Relaxed structures: F-43m AlSb(110) on Fm-3m Mg2Ge(110)

1 cell of AlSb(110) on 1 of Mg2Ge(110), with [1-10] along [1-10]; the film is strained by +2.9% and +2.9% in the plane and −1.7% along its normal. The learned potential PET-MAD placed the film on the substrate, for up to three pairs of terminations. DFT then relaxed up to 6 Å on each side of the interface, with the rest of the substrate held and the rest of the film rigid, and the same atoms of each slab alone.

The interface (11 Al, 10 Ge, 20 Mg and 11 Sb atoms), relaxed in r2SCAN+rVV10:
52
Lattice="4.4848 0 0 0 6.3425 0 0 0 57.6" pbc="T T F"
Ge 2.243 3.172 6.789
Mg 0.001 1.714 6.881
Mg 0.001 4.628 6.884
Ge 0 0 9.004
Mg 2.243 1.612 9.036
Mg 2.244 4.731 9.035
Mg 0 1.586 11.302
Ge 2.242 3.171 11.302
Mg 0 4.757 11.302
Ge 0 0 13.544
Mg 2.242 1.586 13.544
Mg 2.242 4.757 13.544
Mg 0 1.586 15.787
Ge 2.242 3.171 15.787
Mg 0 4.757 15.787
Ge 0 0 18.029
Mg 2.242 1.586 18.029
Mg 2.242 4.757 18.029
Mg 0 1.586 20.272
Ge 2.242 3.171 20.272
Mg 0 4.757 20.272
Ge 4.484 0.002 22.516
Mg 2.241 1.582 22.51
Mg 2.241 4.753 22.51
Mg 4.483 4.737 24.731
Mg 4.483 1.587 24.768
Ge 2.24 3.147 24.753
Mg 2.239 4.896 26.81
Ge 4.482 0.048 26.992
Mg 2.239 1.67 27.136
Al 4.48 5.14 29.185
Sb 2.237 3.548 29.328
Sb 4.477 0.388 31.362
Al 2.235 1.907 31.434
Sb 2.232 3.563 33.534
Al 4.475 5.108 33.509
Sb 4.473 0.382 35.665
Al 2.233 1.931 35.664
Sb 2.231 3.553 37.809
Al 4.475 5.102 37.808
Sb 4.473 0.382 39.952
Al 2.233 1.931 39.952
Sb 2.231 3.553 42.096
Al 4.475 5.102 42.095
Sb 4.473 0.382 44.24
Al 2.233 1.931 44.239
Sb 2.237 3.538 46.391
Al 4.48 5.095 46.377
Sb 4.479 0.43 48.506
Al 2.239 1.969 48.598
Al 4.474 4.66 50.098
Sb 2.231 3.416 50.855

The strained slab of F-43m AlSb(110) alone (11 Al and 11 Sb atoms), relaxed in r2SCAN+rVV10:
22
Lattice="4.4848 0 0 0 6.3425 0 0 0 35.84" pbc="T T F"
Sb 2.221 3.403 7.02
Al 4.464 4.649 7.776
Al 2.231 1.96 9.276
Sb 4.472 0.419 9.368
Sb 2.229 3.532 11.481
Al 4.472 5.086 11.495
Sb 4.466 0.375 13.63
Al 2.225 1.924 13.629
Sb 2.223 3.546 15.774
Al 4.467 5.096 15.773
Sb 4.466 0.375 17.917
Al 2.225 1.924 17.917
Sb 2.223 3.546 20.061
Al 4.467 5.096 20.06
Sb 4.466 0.375 22.205
Al 2.225 1.924 22.204
Al 4.472 5.089 24.342
Sb 2.229 3.531 24.356
Sb 4.471 0.423 26.471
Al 2.231 1.962 26.563
Al 4.466 4.653 28.063
Sb 2.223 3.409 28.82
